Relaxed crystal structures

YNi11Si (C2/m), relaxed in r2SCAN:
{"group": "C2/m", "cell": {"a": 4.619, "b": 11.499, "c": 6.156, "beta": 110.16}, "sites": [["Y", "2a", 0, 0, 0], ["Ni", "2c", 0, 0, 0.5], ["Ni", "4e", 0.25, 0.25, 0], ["Ni", "8j", 0.1029, 0.3877, 0.2289], ["Ni", "8j", 0.1661, 0.178, 0.3536], ["Si", "2d", 0, 0.5, 0.5]]}

Mn4SiBi2 (I4/mcm), relaxed in r2SCAN:
{"group": "I4/mcm", "cell": {"a": 10.418, "c": 4.932}, "sites": [["Mn", "16k", 0.0825, 0.1964, 0], ["Si", "4a", 0, 0, 0.25], ["Bi", "8h", 0.1462, 0.6462, 0]]}

Fe5Si2Te2 (P42/m), relaxed in r2SCAN:
{"group": "P4_2/m", "cell": {"a": 9.054, "c": 3.681}, "sites": [["Fe", "2c", 0, 0.5, 0], ["Fe", "4j", 0.614, 0.8603, 0], ["Fe", "4j", 0.7149, 0.1018, 0], ["Si", "4j", 0.0504, 0.7826, 0], ["Te", "4j", 0.7234, 0.5828, 0]]}

Mn4SiSb2 (I4/mcm), relaxed in r2SCAN:
{"group": "I4/mcm", "cell": {"a": 10.088, "c": 4.839}, "sites": [["Mn", "16k", 0.0829, 0.2052, 0], ["Si", "4a", 0, 0, 0.25], ["Sb", "8h", 0.1491, 0.6491, 0]]}

CaFe4Si2 (P42/mnm), relaxed in r2SCAN:
{"group": "P4_2/mnm", "cell": {"a": 7.801, "c": 3.34}, "sites": [["Ca", "2b", 0, 0, 0.5], ["Fe", "8i", 0.0694, 0.3423, 0], ["Si", "4g", 0.2218, 0.7782, 0]]}

CaFe4Si2 (P42/mnm), no spin, relaxed in r2SCAN:
{"group": "P4_2/mnm", "cell": {"a": 7.028, "c": 3.671}, "sites": [["Ca", "2b", 0, 0, 0.5], ["Fe", "8i", 0.0808, 0.3549, 0], ["Si", "4g", 0.2199, 0.7801, 0]]}

Cr3SiTe3 (P63/m), relaxed in r2SCAN:
{"group": "P6_3/m", "cell": {"a": 9.974, "c": 3.957}, "sites": [["Cr", "6h", 0.5049, 0.1635, 0.25], ["Si", "2c", "1/3", "2/3", 0.25], ["Te", "6h", 0.3452, 0.3245, 0.25]]}

Mn5Ge2Si (Cmcm), relaxed in r2SCAN:
{"group": "Cmcm", "cell": {"a": 12.311, "b": 7.103, "c": 4.935}, "sites": [["Mn", "8e", 0.3372, 0, 0], ["Mn", "4c", 0, 0.2495, 0.25], ["Mn", "8g", 0.1173, 0.875, 0.25], ["Si", "4c", 0, 0.5999, 0.25], ["Ge", "8g", 0.302, 0.6955, 0.25]]}

Y2Co9Si (Immm), relaxed in r2SCAN:
{"group": "Immm", "cell": {"a": 4.864, "b": 8.655, "c": 7.872}, "sites": [["Y", "4j", 0.5, 0, 0.251], ["Co", "2c", 0.5, 0.5, 0], ["Co", "8n", 0.2503, 0.2502, 0], ["Co", "8l", 0, 0.1643, 0.2511], ["Si", "2a", 0, 0, 0]]}

La2Co9Si (Immm), relaxed in r2SCAN:
{"group": "Immm", "cell": {"a": 5.021, "b": 8.998, "c": 7.829}, "sites": [["La", "4j", 0.5, 0, 0.2542], ["Co", "2c", 0.5, 0.5, 0], ["Co", "8n", 0.2492, 0.2469, 0], ["Co", "8l", 0, 0.1634, 0.2552], ["Si", "2a", 0, 0, 0]]}
